Tetragonal Cs4Li4Te3S from first principles

Cs4Li4Te3S was built from CsNaPo (P4/nmm; itself a constructed crystal) by replacing 75% of the Po by Te in an ordered pattern, then replacing Na by Li, then replacing Po by S.

We optimised the atoms and lattice with plane-wave r2SCAN in our DFT code, keeping the symmetry. We then ran the hybrid HSE06 (VASP) on the result. For comparison we relaxed it with PBEsol (our DFT code) and the machine-learned potential PET-MAD-S 1.6.

Computing times, on virtual CPUs of a shared AMD EPYC server
Method | k-points | One run
r2SCAN (our DFT code) | 4×4×4 | 1.8 min on 1 CPU
PBEsol (our DFT code) | 4×4×4 | 89 s on 1 CPU
r2SCAN+D3(BJ) (our DFT code) | 4×4×4 | 69 s on 1 CPU
rMGGAC (VASP) | 4×4×4 | not given
DD-r2SCANH (VASP) | 2×2×2 | not given
HSE06 (VASP) | 2×2×2 | not given
PET-MAD-S 1.6 | n/a | under 1 s on 1 CPU
One run is the wall time to compute the 12-atom cell from scratch, at fixed geometry with those k-points, plus any analysis of its bands, orbitals and charges, which differs between methods. One run of DD-r2SCANH (VASP) leaves out the run for its permittivity.

Spin-orbit coupling is left out of the properties listed below, though the crystal holds Te. The formation energy's elemental references include the S8 molecule.

data_Cs4Li4Te3S
_symmetry_space_group_name_H-M 'I4mm'
_symmetry_Int_Tables_number 107
_cell_length_a 6.99
_cell_length_b 6.99
_cell_length_c 16.422
_cell_angle_alpha 90
_cell_angle_beta 90
_cell_angle_gamma 90
loop_
_atom_site_label
_atom_site_fract_x
_atom_site_fract_y
_atom_site_fract_z
Li1 0.271 0.271 0.2542
Cs1 0 0.5 0.4178
Cs2 0 0 0.5763
Cs3 0 0 0.0795
Te1 0 0.5 0.1642
Te2 0 0 0.3374
S1 0 0 0.826

At 0 K, r2SCAN finds no imaginary vibration at the zone centre.

Property | r2SCAN | HSE06 | PBEsol | PET-MAD-S 1.6
Band gap (eV) | 2.66 | 3.05 | 2.22 | n/a
Formation energy (eV/atom) | −1.280 | n/a | −1.107 | −1.297
Volume per atom (Å³) | 33.43 | n/a | 31.79 | 32.99
Mean static permittivity | 9.3 | n/a | 9.8 | n/a
Bulk modulus (GPa) | n/a | n/a | 16 | 16
Harmonic-mean hole mass (m_e) | 0.90 | n/a | 0.79 | n/a

In r2SCAN the gap is nearly direct; the valence edge is mainly Te p; the conduction edge is mainly Cs d and Li s. The hybrid DD-r2SCANH in the program VASP disagrees on the band gap, giving 3.92 eV.